Relaxed point defects in BaTiN2 (P4/nmm)

Each is one defect in a periodic cell, named by the atoms that it adds and removes. Nearby atoms may have rearranged, and its site needn't be the most stable one. Unless it was free, the lattice is the bulk crystal's, which may come from another functional.

Ba in place of one N atom (Ba17N31Ti16, charge +4, atomic moments summing to 0.6 μB), loosely relaxed in r2SCAN:
64
Lattice="-7.9699 -7.9699 0 7.9699 -7.9699 0 0 -7.9699 8.0403" pbc="T T T"
N -0.978 -11.075 0.002
N -4.964 -10.978 0.03
N 3.006 -10.939 0.03
N -4.834 -6.973 0.005
N 2.881 -6.973 0.033
N -0.978 -2.871 0.002
N -3.02 -13.026 0.139
N 1.078 -13.015 0.076
N -6.892 -8.901 0.076
N 4.951 -8.891 0.139
N -0.969 -6.973 0.202
Ti 3.136 -12.906 0.596
Ti -4.834 -9.011 0.596
Ti 2.899 -8.979 0.625
Ti 2.899 -4.968 0.625
Ti -0.964 -13.034 0.665
Ti -0.986 -9.046 0.672
Ti 7.006 -8.882 0.668
Ti -0.986 -4.9 0.671
Ba 1.544 -14.942 2.29
N -5.109 -12.943 2.435
N 3.166 -12.915 2.416
N -4.805 -9.001 2.416
N 2.862 -8.972 2.435
N -0.942 -16.861 2.505
Ba -3.376 -14.942 2.468
N -0.941 -13.021 2.502
N -0.974 -9.069 2.472
N -0.973 -4.877 2.472
Ba -2.974 -11.021 2.707
Ba 1.029 -11.011 2.72
Ba -6.942 -10.905 2.72
Ba 4.997 -10.895 2.707
Ba -2.841 -6.973 2.693
Ba 0.918 -6.973 2.786
Ba -0.805 -14.937 4.109
Ba 2.987 -16.974 5.366
Ba 7.001 -13.07 5.382
Ba -4.903 -12.951 5.361
Ba 2.986 -12.914 5.366
Ba 3.065 -8.966 5.361
Ba -0.968 -8.846 5.382
N 1.048 -19.053 5.638
Ba -1.093 -17.526 5.63
N -2.84 -14.945 5.579
N 4.883 -14.944 5.6
Ba -1.092 -12.368 5.627
N 1.048 -10.835 5.639
N 1.101 -6.973 5.564
N 4.908 -11.171 5.655
N -3.06 -10.747 5.655
Ti -6.889 -14.943 7.363
Ti -2.895 -14.943 7.406
Ti 4.957 -14.943 7.407
Ti -3.012 -19.075 7.49
Ti 1.043 -19.041 7.454
Ti -3.012 -10.812 7.49
Ti 1.043 -10.846 7.455
Ti 0.918 -14.943 7.638
N -2.901 -17.005 7.945
N 0.949 -16.954 7.908
N 6.999 -14.943 7.88
N -2.901 -12.882 7.945
N 0.949 -12.932 7.908

Ti in place of one N atom (Ba16N31Ti17, charge +1), relaxed in r2SCAN:
64
Lattice="-7.9699 -7.9699 0 7.9699 -7.9699 0 0 -7.9699 8.0403" pbc="T T T"
N -2.975 -12.983 0.024
N 4.998 -8.933 0.023
N 2.977 -6.974 0.004
N -4.947 -11.012 0.08
N 3.026 -10.898 0.056
N -1.003 -6.973 0.083
Ti 3.088 -12.742 0.475
Ti -4.895 -9.162 0.483
Ti -0.982 -12.953 0.572
Ti -0.974 -9.024 0.586
Ti 6.986 -8.966 0.567
Ti 2.992 -8.92 0.615
Ti 2.992 -5.027 0.618
Ti -0.973 -4.923 0.584
Ti -5.394 -6.952 1.514
N -1.024 -17.031 2.395
N 2.959 -13.239 2.376
N -1.031 -12.862 2.4
N -0.964 -9.093 2.409
N 2.978 -8.932 2.449
N -5.037 -8.645 2.375
N -0.973 -4.855 2.407
N -4.985 -12.99 2.452
Ba -3.081 -14.948 2.623
Ba -2.978 -10.989 2.65
Ba 1.031 -11.003 2.644
Ba -6.937 -10.932 2.644
Ba 0.999 -6.969 2.638
Ba 4.991 -10.923 2.652
Ba -2.635 -6.979 2.752
Ba 0.324 -14.95 3.124
Ba 2.979 -16.855 5.298
Ba 2.971 -13.035 5.296
Ba -4.96 -12.948 5.298
Ba 7.012 -12.92 5.318
Ba -0.959 -8.997 5.318
Ba 3.017 -8.968 5.301
Ba -1.074 -17.002 5.464
Ba -1.064 -12.887 5.457
N 4.946 -11.048 5.543
N -3.018 -10.868 5.533
N 0.993 -6.971 5.48
N 1.059 -18.908 5.559
N -2.92 -14.943 5.607
N 5.011 -14.942 5.57
N 1.066 -10.978 5.557
N 0.936 -14.947 5.66
Ti -7.048 -14.943 7.307
Ti -2.954 -19.01 7.368
Ti 1.024 -18.915 7.38
Ti -2.912 -14.942 7.45
Ti 5.009 -14.943 7.389
Ti 1.027 -10.974 7.378
Ti -2.947 -10.873 7.359
Ti 0.979 -14.944 7.459
N -0.961 -18.985 7.913
N -2.982 -16.977 7.906
N 6.995 -14.943 7.947
N -2.974 -12.903 7.89
N -0.957 -10.901 7.906
N 1.145 -21.004 8.008
N 0.996 -16.96 8.023
N -6.831 -16.857 7.986
N 0.997 -12.928 8.025

Ti in place of one N atom (Ba16N31Ti17, charge +3, atomic moments summing to 1.7 μB), loosely relaxed in r2SCAN:
64
Lattice="-7.9699 -7.9699 0 7.9699 -7.9699 0 0 -7.9699 8.0403" pbc="T T T"
N -0.931 -10.985 0.045
N -3.008 -8.926 0.038
N 6.894 -7.039 0.037
N 2.994 -10.97 0.055
N -1.043 -3.049 0.127
N -7 -9.036 0.184
N -3.053 -5.114 0.17
Ti -0.964 -12.999 0.625
Ti -4.973 -9.117 0.646
Ti -0.931 -8.96 0.592
Ti 2.993 -8.978 0.647
Ti 3.003 -4.977 0.565
Ti 6.87 -9.03 0.716
Ti -0.99 -5.03 0.658
Ti 3 -12.836 0.751
N -0.95 -13.008 2.43
N -4.961 -12.907 2.352
N -0.943 -8.896 2.397
N -1.099 -16.937 2.526
Ba -2.823 -10.917 2.507
N -4.933 -9.095 2.465
N 3.005 -9.003 2.457
N -0.95 -5.087 2.464
N 2.925 -12.929 2.562
Ba -7.081 -10.925 2.596
Ba 0.999 -14.983 2.733
Ba -3.054 -14.921 2.741
Ba 5.01 -11.022 2.721
Ba 0.97 -10.932 2.711
Ba -2.984 -6.983 2.724
Ba 1.095 -6.975 2.739
Ba -4.847 -12.176 4.804
Ba 3.024 -9.234 5.291
Ba -1.036 -8.983 5.305
Ba -0.953 -16.946 5.368
Ba 3.013 -16.813 5.385
Ba -0.989 -12.982 5.357
Ba 7.038 -13 5.366
Ba 3.013 -12.944 5.371
N 0.953 -18.867 5.578
N 1.056 -14.932 5.553
N 4.991 -14.927 5.597
N 0.884 -10.97 5.618
N 5.109 -11 5.59
N -2.851 -10.922 5.647
N 1.138 -7.081 5.634
N -3.521 -14.77 5.69
Ti -5.32 -14.253 6.466
Ti -2.912 -18.967 7.391
Ti 1.032 -18.932 7.394
Ti 1.036 -14.941 7.371
Ti 4.959 -14.941 7.413
Ti 0.952 -11.006 7.427
Ti -2.885 -14.965 7.468
Ti -2.971 -10.958 7.462
Ti -7.218 -15.179 7.557
N -0.984 -14.959 7.821
N 1.161 -21.135 7.925
N 3.002 -10.969 7.937
N -2.942 -20.918 8.036
N 4.96 -16.98 8.033
N 1.023 -16.95 7.988
N 3.003 -14.949 8.033
N 0.986 -12.964 8.014

Ti in place of one N atom (Ba16N31Ti17, charge +5), loosely relaxed in r2SCAN:
64
Lattice="-7.9699 -7.9699 0 7.9699 -7.9699 0 0 -7.9699 8.0403" pbc="T T T"
N -2.937 -12.956 0.009
N -3.213 -5.265 0.041
N 0.95 -4.993 0
N -0.898 -11.025 0.094
N 2.988 -10.956 0.102
N -7 -9.002 0.125
N -2.972 -8.983 0.098
N -1.092 -3.06 0.106
Ti -0.993 -13.002 0.638
Ti -4.984 -9.142 0.623
Ti -0.899 -8.99 0.64
Ti -1 -5.035 0.639
Ti 2.989 -4.975 0.566
Ti 2.986 -8.955 0.656
Ti 6.867 -9.009 0.665
Ti 2.991 -12.778 0.829
N -4.979 -12.917 2.343
N -0.982 -13.041 2.431
N -4.973 -9.113 2.433
N -0.91 -8.902 2.436
N -1.002 -5.08 2.431
N -1.086 -16.895 2.463
Ba -2.829 -10.911 2.534
N 2.986 -8.977 2.458
N 2.978 -12.904 2.626
Ba -7.129 -10.916 2.56
Ba 0.994 -14.973 2.748
Ba 5.014 -10.961 2.747
Ba 0.96 -10.948 2.749
Ba -3.079 -14.918 2.752
Ba -2.992 -6.999 2.752
Ba 1.086 -6.951 2.755
Ba -4.945 -12.121 4.73
Ba -0.93 -16.953 5.34
Ba -1.02 -12.976 5.349
Ba 3 -9.27 5.269
Ba -1.052 -8.982 5.331
Ba 2.996 -16.776 5.351
Ba 7.007 -12.98 5.351
Ba 2.997 -12.931 5.375
N 0.938 -18.886 5.612
N 1.024 -14.917 5.563
N 4.97 -14.915 5.579
N 0.843 -10.978 5.617
N 5.134 -10.989 5.612
N -2.903 -10.905 5.625
N -6.557 -14.941 5.693
N -3.474 -14.886 5.688
Ti -5.034 -14.218 6.501
Ti -2.909 -18.973 7.405
Ti 1.03 -18.895 7.421
Ti 1.041 -14.932 7.371
Ti 4.936 -14.936 7.385
Ti 0.926 -11.004 7.413
Ti -3.008 -10.928 7.431
Ti -7.192 -15.115 7.527
Ti -2.798 -15.083 7.504
N -0.964 -14.992 7.871
N 6.93 -15.001 7.927
N 2.988 -10.984 7.913
N 1.24 -21.221 8.037
N 1.028 -16.957 7.979
N 4.95 -16.961 7.996
N 2.991 -14.936 8.016

Ti in place of one N atom (Ba16N31Ti17, charge +7), loosely relaxed in r2SCAN:
64
Lattice="-7.9699 -7.9699 0 7.9699 -7.9699 0 0 -7.9699 8.0403" pbc="T T T"
N 2.935 -10.868 0.044
N -3.053 -9.004 0.025
N 5.029 -8.969 0.022
N -3.056 -4.95 0.038
N 2.92 -3.107 0.03
N -0.938 -14.947 0.05
N -2.894 -12.927 0.067
Ti 1.31 -6.927 0.246
N -1.227 -6.995 0.317
Ti -0.923 -12.917 0.624
Ti 2.939 -12.95 0.635
Ti -5.018 -8.969 0.636
Ti -1.107 -9.04 0.626
Ti 3.169 -8.966 0.603
Ti 7.017 -8.999 0.613
Ti -1.132 -4.929 0.555
Ti 3.263 -4.962 0.659
N -0.912 -4.933 2.341
N -0.961 -17.014 2.403
N -4.994 -13.088 2.435
N 2.936 -13.019 2.434
N -0.921 -12.898 2.413
N -0.962 -9.044 2.413
N -5.012 -8.909 2.432
N 2.98 -8.835 2.38
Ba 0.952 -14.951 2.631
Ba -6.895 -11.008 2.613
Ba 4.907 -11.034 2.641
Ba 1.082 -10.915 2.64
Ba -2.853 -14.948 2.742
Ba -3.048 -10.893 2.686
Ba -3.001 -6.957 2.747
Ba 0.933 -6.991 3.086
Ba -1.063 -17.487 5.065
Ba -1.058 -12.401 5.073
Ba 6.973 -12.989 5.347
Ba 3.027 -8.953 5.336
Ba 2.974 -16.903 5.375
Ba 2.965 -12.964 5.399
Ba -4.961 -12.936 5.356
Ba -1.019 -8.924 5.351
N 1.095 -19.019 5.51
N 1.112 -10.802 5.499
N 5.036 -14.922 5.618
N 4.888 -11.038 5.584
N -3.13 -10.856 5.59
N 0.983 -6.978 5.583
N -2.198 -14.939 5.792
Ti -0.507 -15.038 6.639
N 0.634 -13.526 7.09
Ti 1.016 -18.968 7.306
Ti 1.016 -10.85 7.296
Ti -2.99 -18.943 7.396
N 0.773 -16.527 7.41
Ti -6.97 -14.941 7.383
Ti 5.12 -14.937 7.412
Ti -3.025 -10.927 7.392
Ti -3.066 -14.951 7.533
N 1.021 -20.891 7.932
N -0.961 -18.889 7.915
N -0.953 -11.001 7.887
N -4.988 -14.95 7.952
N 3.105 -14.887 7.986
N 1.016 -8.986 7.954

Ti in place of one N atom (Ba16N31Ti17, charge -1), loosely relaxed in r2SCAN:
64
Lattice="-7.9699 -7.9699 0 7.9699 -7.9699 0 0 -7.9699 8.0403" pbc="T T T"
N 0.987 -8.983 0.12
N -1.021 -6.975 0.102
N 0.987 -4.968 0.121
N 2.988 -6.975 0.155
Ti -1.024 -12.939 0.603
Ti 2.988 -12.94 0.606
Ti -4.982 -8.979 0.606
Ti 6.946 -8.979 0.603
Ti -1.011 -8.974 0.67
Ti 2.981 -8.969 0.673
Ti -1.011 -4.975 0.671
Ti 2.981 -4.98 0.674
N -1.037 -16.958 2.412
Ba 0.984 -14.945 2.443
N -1.036 -12.93 2.411
N 3.012 -12.912 2.417
N -4.957 -9.005 2.417
N -4.972 -12.933 2.5
N -1.022 -8.988 2.494
N 3 -8.986 2.499
N -1.02 -4.961 2.495
Ba -2.966 -14.942 2.709
Ba -2.996 -10.964 2.665
Ba 0.973 -11.004 2.696
Ba 4.976 -10.958 2.665
Ba -6.995 -10.912 2.695
Ba -3.047 -6.973 2.679
Ba 0.986 -6.977 2.725
Ti 0.998 -14.942 5.052
Ba -0.984 -16.924 5.312
Ba 2.978 -16.936 5.298
Ba -0.986 -12.964 5.311
Ba 2.98 -12.952 5.298
Ba -4.977 -12.941 5.378
Ba 6.954 -12.946 5.376
Ba -1.013 -8.971 5.375
Ba 2.988 -8.977 5.377
N 0.984 -18.932 5.593
N -3.003 -14.946 5.593
N 4.956 -14.945 5.595
N -2.999 -10.958 5.556
N 0.984 -10.959 5.594
N 4.969 -10.959 5.556
N 0.987 -6.973 5.554
Ti -2.997 -18.928 7.397
Ti 0.989 -18.927 7.412
Ti -6.986 -14.944 7.365
Ti -2.995 -14.944 7.412
Ti 4.965 -14.944 7.411
Ti -2.998 -10.96 7.397
Ti 0.989 -10.962 7.412
Ti 0.989 -14.944 7.657
N 0.984 -20.916 7.997
N -1.017 -18.927 8.028
N 2.987 -18.929 8.022
N -2.998 -16.944 8.031
N 4.966 -16.946 8.019
N -4.988 -14.944 8.002
N 6.953 -14.944 7.985
N -2.997 -12.945 8.03
N 4.965 -12.944 8.018
N -1.016 -10.963 8.029
N 2.986 -10.96 8.023
N 0.984 -8.974 7.995

Ti in place of one N atom (Ba16N31Ti17, charge +2, atomic moments summing to 0.9 μB), relaxed in r2SCAN:
64
Lattice="-7.9699 -7.9699 0 7.9699 -7.9699 0 0 -7.9699 8.0403" pbc="T T T"
N -0.937 -10.98 0.041
N -3.01 -8.927 0.036
N 6.894 -7.039 0.037
N 2.993 -10.969 0.064
N -1.042 -3.049 0.127
N -6.998 -9.04 0.192
N -3.056 -5.108 0.172
Ti -0.95 -13 0.614
Ti -4.974 -9.125 0.638
Ti -0.937 -8.962 0.585
Ti 2.993 -8.972 0.641
Ti 3.004 -4.982 0.56
Ti 2.997 -12.835 0.741
Ti 6.88 -9.024 0.706
Ti -0.997 -5.031 0.65
N -0.945 -13.007 2.429
N -4.961 -12.909 2.354
N -0.947 -8.896 2.398
N -1.094 -16.932 2.526
Ba -2.825 -10.921 2.499
N -4.931 -9.101 2.468
N 3.003 -8.998 2.459
N -0.953 -5.09 2.464
N 2.929 -12.922 2.56
Ba -7.083 -10.925 2.592
Ba 1.008 -14.98 2.731
Ba -3.051 -14.921 2.728
Ba 5.014 -11.019 2.71
Ba 0.969 -10.936 2.7
Ba -2.991 -6.985 2.719
Ba 1.097 -6.974 2.731
Ba -4.853 -12.179 4.812
Ba 3.029 -9.237 5.299
Ba -1.036 -8.982 5.315
Ba -0.956 -16.95 5.373
Ba 3.014 -16.811 5.398
Ba -0.99 -12.98 5.365
Ba 3.011 -12.952 5.379
Ba 7.046 -12.997 5.372
N 0.951 -18.867 5.579
N 1.051 -14.936 5.552
N 4.995 -14.925 5.595
N 0.886 -10.968 5.616
N 5.105 -11.005 5.587
N -2.852 -10.922 5.646
N 1.132 -7.078 5.634
N -3.505 -14.77 5.683
Ti -5.317 -14.26 6.463
Ti -2.909 -18.974 7.398
Ti 1.028 -18.933 7.403
Ti 1.03 -14.941 7.379
Ti 4.965 -14.939 7.42
Ti 0.95 -11.012 7.434
Ti -2.894 -14.97 7.472
Ti -2.968 -10.951 7.47
Ti -7.201 -15.174 7.569
N -0.985 -14.959 7.822
N 1.143 -21.12 7.933
N 3 -10.97 7.938
N -2.947 -20.918 8.032
N 4.956 -16.978 8.025
N 1.023 -16.948 7.99
N 3.002 -14.948 8.034
N 0.988 -12.964 8.012

Ti in place of one N atom (Ba16N31Ti17, charge +4, atomic moments summing to 0.8 μB), loosely relaxed in r2SCAN:
64
Lattice="-7.9699 -7.9699 0 7.9699 -7.9699 0 0 -7.9699 8.0403" pbc="T T T"
N 1.125 -13.155 0.003
N -2.953 -12.953 0.001
N -3.1 -5.176 0.039
N -0.934 -11.002 0.096
N 2.99 -10.979 0.052
N -6.992 -8.973 0.113
N -2.975 -8.959 0.098
N -1.056 -3.037 0.11
Ti -1.006 -12.982 0.645
Ti -4.984 -9.089 0.632
Ti 2.987 -8.985 0.648
Ti -0.988 -5.015 0.646
Ti 2.989 -4.966 0.573
Ti -0.91 -8.994 0.651
Ti 6.881 -9.007 0.671
Ti 2.989 -12.851 0.752
N -0.999 -13.023 2.445
N -4.978 -12.904 2.356
N -4.974 -9.069 2.445
N -0.982 -5.064 2.445
N -1.079 -16.906 2.475
N 2.988 -9.011 2.453
N -0.917 -8.919 2.453
N 2.98 -12.931 2.556
Ba -7.101 -10.906 2.575
Ba -2.862 -10.908 2.55
Ba 0.989 -14.97 2.736
Ba -3.083 -14.925 2.742
Ba 0.962 -10.971 2.714
Ba 5.013 -10.987 2.709
Ba -2.987 -6.994 2.739
Ba 1.084 -6.964 2.749
Ba -4.96 -12.154 4.811
Ba -0.956 -16.941 5.349
Ba 2.993 -9.301 5.255
Ba -1.028 -8.977 5.339
Ba 2.99 -16.805 5.371
Ba -1.023 -12.981 5.353
Ba 7.009 -12.981 5.355
Ba 2.997 -12.948 5.368
N 0.905 -18.88 5.614
N 1.037 -14.926 5.57
N 4.959 -14.927 5.583
N 0.864 -10.987 5.613
N 5.11 -10.987 5.609
N -2.883 -10.909 5.624
N -3.377 -14.909 5.657
N 1.326 -6.967 5.657
Ti -5.018 -14.365 6.444
Ti -2.928 -18.959 7.41
Ti 1.012 -18.924 7.424
Ti 1.046 -14.94 7.382
Ti 4.934 -14.943 7.393
Ti -2.994 -10.957 7.433
Ti 0.943 -10.994 7.416
Ti -7.202 -15.067 7.53
Ti -2.782 -15.041 7.515
N -0.95 -14.985 7.906
N 2.989 -10.959 7.932
N 1.022 -16.961 8.005
N 4.959 -16.965 8.014
N 6.921 -14.99 7.959
N 2.992 -14.944 8.033
N 0.968 -12.958 8.032

Ti in place of one N atom (Ba16N31Ti17, charge +6, atomic moments summing to 0.7 μB), relaxed in r2SCAN:
64
Lattice="-7.9699 -7.9699 0 7.9699 -7.9699 0 0 -7.9699 8.0403" pbc="T T T"
N 1.479 -13.538 0.036
N -2.944 -12.935 0.038
N 2.98 -10.932 0.048
N 2.99 -6.95 0
N 0.944 -4.974 0.019
N -0.858 -11.042 0.094
N -7 -8.998 0.123
N -2.972 -8.976 0.106
N -3.32 -5.423 0.066
N -1.126 -3.066 0.106
Ti -4.985 -9.187 0.631
Ti -0.99 -5.037 0.648
Ti 2.984 -4.967 0.589
Ti -1.043 -13.009 0.656
Ti -0.889 -8.996 0.654
Ti 6.846 -9.013 0.674
Ti 2.987 -8.93 0.651
Ti 3.02 -12.711 0.867
N -0.997 -13.042 2.44
N -4.988 -12.893 2.362
N -4.975 -9.128 2.426
N 2.987 -8.979 2.447
N -0.901 -8.902 2.438
N -1.005 -5.079 2.433
N -1.108 -16.891 2.459
Ba -7.127 -10.916 2.583
Ba -2.844 -10.919 2.567
Ba 0.999 -14.969 2.712
N 2.982 -12.883 2.665
Ba -2.999 -6.989 2.733
Ba -3.095 -14.912 2.769
Ba 5.025 -10.956 2.772
Ba 0.947 -10.945 2.762
Ba 1.085 -6.949 2.76
Ba -4.96 -12.17 4.789
Ba 2.996 -9.287 5.232
Ba -0.919 -16.923 5.299
Ba 2.989 -16.759 5.307
Ba -1.02 -12.966 5.337
Ba 6.997 -12.956 5.332
Ba -1.066 -8.972 5.288
Ba 2.994 -12.92 5.381
N 0.937 -18.846 5.585
N 1.025 -14.888 5.565
N 4.972 -14.89 5.582
N 0.83 -10.969 5.622
N 5.145 -10.976 5.625
N -2.916 -10.875 5.597
N -6.537 -14.945 5.669
N -3.454 -14.904 5.686
Ti -5.025 -14.272 6.561
Ti -2.899 -18.965 7.409
Ti 1.036 -18.799 7.39
Ti 1.05 -14.909 7.366
Ti 4.927 -14.919 7.381
Ti 0.91 -11.002 7.409
Ti -3.018 -10.864 7.4
Ti -7.262 -15.184 7.456
Ti -2.729 -15.125 7.462
N -0.931 -14.986 7.886
N 6.901 -14.979 7.949
N 2.988 -10.982 7.921
N 1.027 -16.93 7.962
N 4.946 -16.942 7.972

Ti in place of one Ba atom (Ba15N32Ti17, charge +2), loosely relaxed in r2SCAN:
64
Lattice="-7.9699 -7.9699 0 7.9699 -7.9699 0 0 -7.9699 8.0403" pbc="T T T"
N 2.944 -11.018 0.123
N -3.054 -5.023 0.117
N -2.944 -12.96 0.186
N -0.953 -10.981 0.182
N -4.994 -10.914 0.17
N -3.012 -8.924 0.185
Ti 2.864 -13.073 0.646
Ti -0.988 -8.955 0.64
Ti 2.978 -8.97 0.589
Ti 6.942 -8.992 0.618
Ti -1.004 -4.988 0.593
Ti -0.832 -13.119 0.708
Ti -5.159 -8.793 0.707
Ti 3.012 -4.955 0.654
N -1.121 -17.061 2.421
N 2.99 -8.943 2.402
N -0.984 -4.969 2.408
N -0.432 -13.464 2.525
N -4.983 -12.953 2.465
N -0.972 -8.945 2.462
N -5.52 -8.377 2.528
N 2.621 -13.32 2.569
Ba -2.992 -10.963 2.626
Ba 4.941 -10.983 2.625
Ba -2.918 -14.978 2.689
Ba -7.004 -10.892 2.681
Ba 1.004 -10.936 2.696
Ba -2.96 -6.971 2.695
Ba 1.008 -6.954 2.673
Ti 1.293 -14.655 3.07
N 1.128 -14.811 5.062
Ba -0.964 -16.897 5.278
Ba 3.002 -16.923 5.334
Ba -0.975 -12.944 5.334
Ba -5.016 -12.978 5.354
Ba 6.999 -12.934 5.382
Ba 3.092 -12.842 5.433
Ba -1.015 -8.981 5.383
Ba 3.016 -8.955 5.385
N 0.957 -7.015 5.531
N 0.992 -18.91 5.592
N -2.978 -14.948 5.592
N 4.998 -14.895 5.582
N -3.04 -11.012 5.574
N 1.036 -10.939 5.58
N 5.045 -10.903 5.72
Ti 1.045 -14.892 7.248
Ti -7.019 -14.986 7.347
Ti 0.992 -18.906 7.405
Ti -2.963 -14.951 7.404
Ti 4.981 -14.934 7.393
Ti -3.024 -10.997 7.399
Ti 1.007 -10.964 7.391
Ti -2.951 -18.892 7.528
N 0.998 -20.956 7.916
N 1.008 -16.878 7.877
N -5.017 -14.946 7.921
N -0.943 -14.928 7.892
N 2.944 -14.924 7.887
N 1.003 -12.987 7.89
N 4.955 -16.954 7.985
N 6.959 -14.962 7.971
N -1.02 -10.98 7.988
N 0.977 -8.979 7.968
